Relaxed point defects in RbLuSe2 (R-3m)

Each is one defect in a periodic cell, named by the atoms that it adds and removes. Nearby atoms may have rearranged, and its site needn't be the most stable one. Unless it was free, the lattice is the bulk crystal's, which may come from another functional.

As in place of one Se atom (AsLu12Rb12Se23, charge +3), relaxed in r2SCAN+rVV10:
48
Lattice="-8.2265 2.3748 -7.8819 -2.0566 -8.3117 -7.8819 -10.2831 1.1874 7.8819" pbc="T T T"
Lu -10.466 -3.318 -11.919
As -9.893 -6.194 -11.371
Se -8.345 -2.451 -10.276
Se -12.377 -2.399 -10.257
Se -6.012 -5.957 -10.203
Rb -8.226 -4.793 -7.858
Rb -10.292 -1.124 -7.867
Rb -6.235 -1.141 -7.864
Rb -16.535 -4.739 -7.839
Rb -12.357 -4.746 -7.827
Rb -14.462 -1.271 -7.849
Se -8.263 -7.125 -5.468
Se -4.222 -7.043 -5.508
Se -10.262 -3.483 -5.462
Se -6.226 -3.488 -5.459
Se -12.48 -0.023 -5.528
Se -14.457 -3.564 -5.426
Se -8.167 0.31 -5.173
Se -18.711 -3.791 -5.139
Lu -10.665 1.243 -4.073
Lu -6.255 -5.887 -3.96
Lu -14.225 -5.951 -3.942
Lu -10.28 -5.915 -3.946
Lu -12.361 -2.367 -3.93
Lu -4.075 -2.448 -3.94
Lu -14.509 1.207 -3.923
Lu -16.416 -2.358 -3.798
Lu -8.24 -2.402 -3.848
Lu -5.531 0.844 -3.835
Se -10.27 -1.035 -2.461
Se -12.3 -4.697 -2.399
Se -8.265 -4.732 -2.376
Se -2.061 -1.192 -2.414
Se -14.409 -1.146 -2.368
Se -16.493 2.397 -2.381
Se -12.407 2.438 -2.392
Se -6.097 -1.301 -2.341
Rb -12.243 0.005 -0.083
Rb -12.405 -7.051 -0.031
Rb -14.391 -3.468 0.022
Rb -10.295 -3.534 -0.022
Rb -8.183 -0.06 0.029
Rb -4.116 -0.017 0.026
Se -12.315 -2.327 2.348
Se -14.16 1.056 2.289
Se -10.218 1.163 2.392
Se -8.291 -2.458 2.453
Lu -10.283 -1.179 3.981

As in place of one Se atom (AsLu12Rb12Se23, charge +2, atomic moments summing to 0.5 μB), relaxed in r2SCAN+rVV10:
48
Lattice="-8.2265 2.3748 -7.8819 -2.0566 -8.3117 -7.8819 -10.2831 1.1874 7.8819" pbc="T T T"
Lu -10.298 -3.457 -11.938
Se -12.301 -2.428 -10.298
Se -8.276 -2.44 -10.276
Se -6.027 -5.911 -10.224
Rb -2.075 -8.254 -7.866
Rb -12.318 -4.782 -7.875
Rb -8.22 -4.792 -7.877
Rb -16.5 -4.72 -7.853
Rb -14.436 -1.25 -7.911
Rb -10.278 -1.132 -7.873
Rb -6.21 -1.138 -7.874
Se -12.496 -0.049 -5.552
Se -8.245 -7.114 -5.476
Se -4.176 -7.103 -5.45
Se -14.396 -3.586 -5.473
Se -10.249 -3.488 -5.475
Se -6.214 -3.489 -5.462
Se -18.49 -3.606 -5.39
Se -8.224 0.361 -5.042
Lu -10.276 -5.913 -3.957
Lu -6.218 -5.88 -3.953
Lu -10.74 1.195 -3.984
Lu -14.267 -5.949 -3.941
Lu -16.419 -2.358 -3.913
Lu -12.375 -2.387 -3.944
Lu -4.079 -2.413 -3.923
Lu -5.687 1.126 -3.936
Lu -14.514 1.202 -3.938
Lu -8.232 -2.384 -3.838
As -8.196 1.849 -3.043
Se -12.306 -4.725 -2.403
Se -8.252 -4.729 -2.391
Se -14.41 -1.152 -2.394
Se -6.089 -1.197 -2.401
Se -2.038 -1.187 -2.401
Se -10.331 -1.138 -2.42
Se -16.49 2.403 -2.392
Se -12.466 2.447 -2.365
Rb -10.283 -3.571 0.004
Rb -14.374 -3.496 0.028
Rb -8.197 -0.064 0.011
Rb -12.296 -0.008 -0.039
Rb -4.102 0.002 0.01
Se -14.235 1.1 2.337
Se -12.316 -2.361 2.38
Se -8.267 -2.397 2.418
Se -10.235 1.165 2.393
Lu -10.285 -1.188 3.971

As in place of one Se atom (AsLu23Rb23Se45, charge -1), relaxed in r2SCAN+rVV10:
92
Lattice="10.2831 10.6865 0 12.3397 -2.3748 7.8819 12.3397 -4.7496 -7.8819" pbc="T T T"
Rb 12.34 -4.748 -7.866
Se 10.268 -3.553 -5.488
Se 14.416 -3.552 -5.489
Se 12.341 -0.006 -5.465
Se 16.454 0.003 -5.483
Se 20.568 -0.009 -5.48
Se 22.624 3.546 -5.486
Se 18.517 3.566 -5.47
Lu 18.492 -5.933 -3.95
Lu 8.235 -2.38 -3.951
Lu 14.393 1.177 -3.953
Lu 18.514 1.201 -3.952
Lu 16.471 4.746 -3.955
Lu 12.345 -2.455 -3.886
Lu 16.448 -2.373 -3.947
Lu 20.564 -2.376 -3.942
Lu 10.297 1.178 -3.948
Lu 22.624 1.199 -3.948
Lu 20.633 4.791 -3.882
Lu 24.616 4.792 -3.887
Se 20.572 -4.751 -2.411
Se 16.48 -4.738 -2.414
Se 6.166 -1.184 -2.417
Se 10.262 -1.167 -2.418
Se 14.42 -1.166 -2.415
Se 18.517 -1.186 -2.417
Se 22.629 -1.194 -2.417
Se 20.563 2.347 -2.416
Se 24.69 2.344 -2.418
Se 8.225 2.38 -2.415
Se 12.345 2.376 -2.408
Se 16.456 2.379 -2.416
Se 28.794 2.374 -2.415
Se 14.399 5.935 -2.412
As 22.626 5.936 -2.38
Se 18.48 5.951 -2.417
Rb 14.402 -3.559 -0.019
Rb 18.515 -3.557 -0.006
Rb 22.632 -3.558 0.006
Rb 26.731 -3.556 0.007
Rb 4.115 -0.005 0.006
Rb 8.224 0 -0.004
Rb 12.342 -0.027 -0.014
Rb 16.466 0.002 -0.009
Rb 20.576 -0.002 -0.006
Rb 24.682 -0.011 0.002
Rb 28.791 0.007 0.003
Rb 6.168 3.563 -0.004
Rb 10.284 3.559 -0.004
Rb 14.406 3.56 -0.008
Rb 18.535 3.578 -0.019
Rb 22.626 3.558 -0.021
Rb 26.715 3.573 -0.014
Rb 30.843 3.557 0.006
Rb 8.22 7.126 0.008
Rb 12.348 7.126 0.006
Rb 16.45 7.132 0.002
Rb 20.563 7.128 -0.021
Se 12.342 -2.378 2.416
Se 16.453 -2.373 2.411
Se 20.565 -2.368 2.404
Se 6.177 1.19 2.401
Se 10.29 1.182 2.406
Se 14.399 1.183 2.402
Se 18.513 1.192 2.401
Se 22.624 1.195 2.411
Se 26.729 1.196 2.406
Se 12.345 4.742 2.399
Se 16.464 4.744 2.401
Se 20.571 4.754 2.412
Se 24.676 4.752 2.414
Se 28.783 4.754 2.399
Se 14.396 8.312 2.414
Se 18.515 8.312 2.413
Lu 10.283 -1.187 3.945
Lu 14.394 -1.189 3.941
Lu 18.513 -1.188 3.936
Lu 12.343 2.379 3.937
Lu 16.454 2.374 3.934
Lu 20.569 2.379 3.936
Lu 24.683 2.375 3.943
Lu 14.394 5.948 3.927
Lu 18.51 5.94 3.936
Lu 22.626 5.937 3.944
Lu 26.737 5.931 3.939
Se 12.343 0.003 5.473
Se 16.452 0.001 5.469
Se 14.404 3.558 5.464
Se 18.507 3.563 5.469
Se 22.621 3.563 5.477
Se 20.566 7.125 5.476
Se 24.681 7.127 5.476

As in place of one Se atom (AsLu23Rb23Se45, atomic moments summing to 0.5 μB), relaxed in r2SCAN+rVV10:
92
Lattice="10.2831 10.6865 0 12.3397 -2.3748 7.8819 12.3397 -4.7496 -7.8819" pbc="T T T"
Se 10.266 -3.529 -5.515
Se 12.333 0.022 -5.478
Se 16.448 -0.007 -5.472
Se 20.561 -0.005 -5.467
Se 22.644 3.531 -5.514
Se 18.507 3.557 -5.492
Se 14.342 -3.594 -5.397
Lu 8.224 -2.363 -3.955
Lu 22.637 1.177 -3.96
Lu 20.6 4.771 -4.017
Lu 16.443 -2.379 -3.923
Lu 20.559 -2.383 -3.941
Lu 12.272 -2.328 -3.93
Lu 10.274 1.199 -3.948
Lu 14.397 1.189 -3.935
Lu 18.51 1.194 -3.942
Lu 24.693 4.664 -3.932
Lu 16.465 4.754 -3.949
Se 16.451 -4.763 -2.413
Se 20.563 -4.752 -2.411
Se 6.169 -1.189 -2.41
Se 10.239 -1.151 -2.404
Se 14.384 -1.183 -2.413
Se 18.512 -1.18 -2.408
Se 22.617 -1.187 -2.419
Se 24.691 2.32 -2.404
Se 8.223 2.387 -2.416
Se 12.338 2.375 -2.412
Se 16.461 2.382 -2.412
Se 20.591 2.407 -2.436
Se 28.791 2.371 -2.416
Se 14.412 5.934 -2.412
Se 18.55 5.938 -2.433
As 22.676 5.962 -2.417
Rb 18.505 -3.562 -0.003
Rb 26.729 -3.581 0.013
Rb 14.437 -3.54 0.024
Rb 22.614 -3.544 -0.013
Rb 4.093 -0.001 0.01
Rb 8.211 0.01 0.005
Rb 12.335 -0.01 -0.004
Rb 16.447 -0.002 -0.001
Rb 20.571 0.018 -0.008
Rb 24.683 -0.01 -0.002
Rb 28.791 -0.006 -0.011
Rb 6.17 3.565 -0.005
Rb 10.281 3.564 -0.003
Rb 14.401 3.556 -0.005
Rb 18.522 3.569 -0.008
Rb 22.653 3.554 0.004
Rb 26.729 3.562 -0.005
Rb 30.84 3.563 -0.012
Rb 8.227 7.115 -0.013
Rb 12.355 7.107 -0.016
Rb 16.478 7.115 -0.012
Rb 20.571 7.155 0.003
Se 12.341 -2.372 2.416
Se 16.459 -2.37 2.422
Se 20.559 -2.363 2.401
Se 6.151 1.19 2.408
Se 10.28 1.185 2.41
Se 14.396 1.184 2.41
Se 18.511 1.186 2.405
Se 22.628 1.193 2.407
Se 26.744 1.182 2.407
Se 12.352 4.734 2.398
Se 16.456 4.742 2.401
Se 20.572 4.758 2.402
Se 24.685 4.751 2.416
Se 28.79 4.754 2.41
Se 14.414 8.291 2.393
Se 18.508 8.316 2.411
Lu 10.284 -1.188 3.946
Lu 14.394 -1.188 3.945
Lu 18.51 -1.186 3.941
Lu 12.339 2.372 3.939
Lu 16.457 2.371 3.935
Lu 20.568 2.383 3.93
Lu 24.687 2.375 3.942
Lu 14.403 5.923 3.931
Lu 18.509 5.935 3.935
Lu 22.627 5.94 3.942
Lu 26.736 5.938 3.945
Lu 16.449 9.497 3.94
Se 12.339 0.003 5.476
Se 16.452 0.001 5.473
Se 14.4 3.552 5.468
Se 18.512 3.562 5.465
Se 22.626 3.562 5.466
Se 20.563 7.12 5.469
Se 24.681 7.123 5.475
Rb 22.617 8.309 7.877
